Relaxed structures: Pnna GeAsSe(001) on I41/a CaWO4(001)

1 cell of GeAsSe(001) on 2 of CaWO4(001), with [100] along [100]; the film is strained by +2.6% and +2.5% in the plane and −2.5% along its normal. The learned potential PET-MAD placed the film on the substrate, for up to three pairs of terminations. DFT then relaxed up to 6 Å on each side of the interface, with the rest of the substrate held and the rest of the film rigid, and the same atoms of each slab alone.

The interface (16 As, 14 Ca, 16 Ge, 56 O, 16 Se and 14 W atoms), relaxed in r2SCAN+rVV10:
132
Lattice="5.2217 0 0 0 10.4434 0 0 0 56" pbc="T T F"
O 4.329 1.166 7.177
O 0.888 4.069 7.176
O 4.329 6.388 7.177
O 0.888 9.291 7.176
W 5.217 0.004 8.161
Ca 2.607 2.612 8.185
W 5.217 5.226 8.161
Ca 2.607 7.833 8.185
O 1.287 0.911 9.063
O 3.929 4.314 9.061
O 1.287 6.133 9.063
O 3.929 9.536 9.061
O 3.968 1.751 9.975
O 1.252 3.473 9.977
O 3.968 6.973 9.975
O 1.252 8.695 9.977
Ca 2.609 0.001 10.915
W 5.221 2.611 10.924
Ca 2.609 5.222 10.915
W 5.221 7.832 10.924
O 0.816 1.363 11.903
O 4.404 3.86 11.903
O 0.816 6.584 11.903
O 4.404 9.082 11.903
O 3.429 1.351 12.788
O 1.793 3.87 12.788
O 3.429 6.573 12.788
O 1.793 9.092 12.788
Ca 0 0 13.766
W 2.611 2.611 13.766
Ca 0 5.222 13.766
W 2.611 7.832 13.766
O 1.351 1.793 14.744
O 3.87 3.429 14.744
O 1.351 7.014 14.744
O 3.87 8.651 14.744
O 3.87 0.818 15.603
O 1.351 4.404 15.603
O 3.87 6.04 15.603
O 1.351 9.625 15.603
W 2.611 0 16.581
Ca 0 2.611 16.581
W 2.611 5.222 16.581
Ca 0 7.832 16.581
O 1.793 1.26 17.558
O 3.429 3.962 17.558
O 1.793 6.481 17.558
O 3.429 9.184 17.558
O 4.404 1.26 18.417
O 0.818 3.962 18.417
O 4.404 6.481 18.417
O 0.818 9.184 18.417
W 0 0 19.395
Ca 2.611 2.611 19.395
W 0 5.222 19.395
Ca 2.611 7.832 19.395
O 1.26 0.818 20.373
O 3.962 4.404 20.373
O 1.26 6.04 20.373
O 3.962 9.625 20.373
O 3.983 1.792 21.246
O 1.239 3.43 21.246
O 3.993 7.007 21.242
O 1.228 8.659 21.241
Ca 2.61 0.012 22.214
W 0 2.612 22.238
Ca 2.611 5.211 22.214
W 0 7.833 22.238
O 0.872 1.361 23.186
O 4.348 3.862 23.185
O 0.896 6.596 23.188
O 4.324 9.07 23.188
O 3.548 6.541 24.021
O 1.671 9.125 24.019
O 3.532 1.335 24.06
O 1.687 3.887 24.059
W 2.61 7.834 24.887
Ca 0.002 0.013 24.978
W 2.61 2.612 24.969
Ca 5.218 5.21 24.977
O 1.478 6.951 25.916
O 3.741 8.718 25.915
O 1.466 1.71 25.962
O 3.753 3.514 25.962
Se 4.317 0.912 28.118
Se 0.899 4.325 28.116
As 3.488 6.968 28.424
As 1.726 8.715 28.424
Ge 5.22 2.619 29.497
Ge 2.349 5.258 29.784
Ge 2.865 10.424 29.785
Ge 5.218 7.841 30.002
As 1.728 1.754 31.093
As 3.488 3.485 31.092
Se 0.897 6.184 31.446
Se 4.316 9.497 31.448
Se 3.523 6.238 33.938
Se 1.683 9.44 33.951
As 0.862 3.514 34.147
As 4.353 1.732 34.152
Ge 2.613 7.838 35.425
Ge 0.242 0.012 35.569
Ge 4.962 5.228 35.563
Ge 2.605 2.623 35.707
As 0.863 6.945 36.981
As 4.361 8.725 36.987
Se 1.689 1.02 37.189
Se 3.529 4.216 37.195
Se 4.301 1.021 39.722
Se 0.924 4.225 39.726
As 3.476 6.954 39.93
As 1.748 8.736 39.924
Ge 5.216 2.625 41.205
Ge 2.857 0.013 41.348
Ge 2.356 5.243 41.355
Ge 5.218 7.854 41.489
As 1.736 1.734 42.765
As 3.47 3.513 42.76
Se 0.912 6.254 42.972
Se 4.291 9.449 42.974
Se 3.49 6.186 45.502
Se 1.7 9.488 45.504
As 4.345 1.727 45.789
As 0.854 3.498 45.788
Ge 2.595 7.835 46.948
Ge 4.932 5.228 47.154
Ge 0.259 10.438 47.161
Ge 2.599 2.615 47.348
As 0.85 6.965 48.517
As 4.338 8.705 48.524
Se 1.672 1 48.812
Se 3.525 4.231 48.813

The strained slab of Pnna GeAsSe(001) alone (16 As, 16 Ge and 16 Se atoms), relaxed in r2SCAN+rVV10:
48
Lattice="5.2217 0 0 0 10.4434 0 0 0 34.56" pbc="T T F"
Se 4.288 1.004 6.928
Se 0.921 4.239 6.925
As 3.473 6.974 7.219
As 1.738 8.719 7.219
Ge 5.219 2.621 8.39
Ge 2.882 0.007 8.587
Ge 2.333 5.239 8.578
Ge 5.216 7.847 8.789
As 3.474 3.509 9.95
As 1.743 1.739 9.956
Se 0.893 6.196 10.234
Se 4.324 9.491 10.242
Se 3.521 6.241 12.759
Se 1.681 9.443 12.772
As 4.35 1.735 12.973
As 0.86 3.517 12.968
Ge 2.611 7.841 14.246
Ge 0.24 0.015 14.391
Ge 4.959 5.231 14.384
Ge 2.603 2.626 14.528
As 0.861 6.948 15.803
As 4.359 8.728 15.808
Se 1.687 1.023 16.011
Se 3.527 4.219 16.016
Se 4.298 1.024 18.543
Se 0.922 4.228 18.547
As 1.745 8.739 18.746
As 3.474 6.956 18.751
Ge 5.214 2.628 20.027
Ge 2.854 0.016 20.169
Ge 2.354 5.246 20.176
Ge 5.216 7.857 20.31
As 1.734 1.737 21.586
As 3.467 3.515 21.582
Se 0.91 6.256 21.793
Se 4.289 9.452 21.795
Se 3.487 6.189 24.323
Se 1.698 9.491 24.326
As 4.342 1.73 24.61
As 0.851 3.501 24.609
Ge 2.592 7.838 25.769
Ge 4.93 5.231 25.975
Ge 0.256 10.44 25.982
Ge 2.596 2.618 26.169
As 0.848 6.967 27.339
As 4.335 8.708 27.345
Se 1.669 1.003 27.633
Se 3.523 4.233 27.635
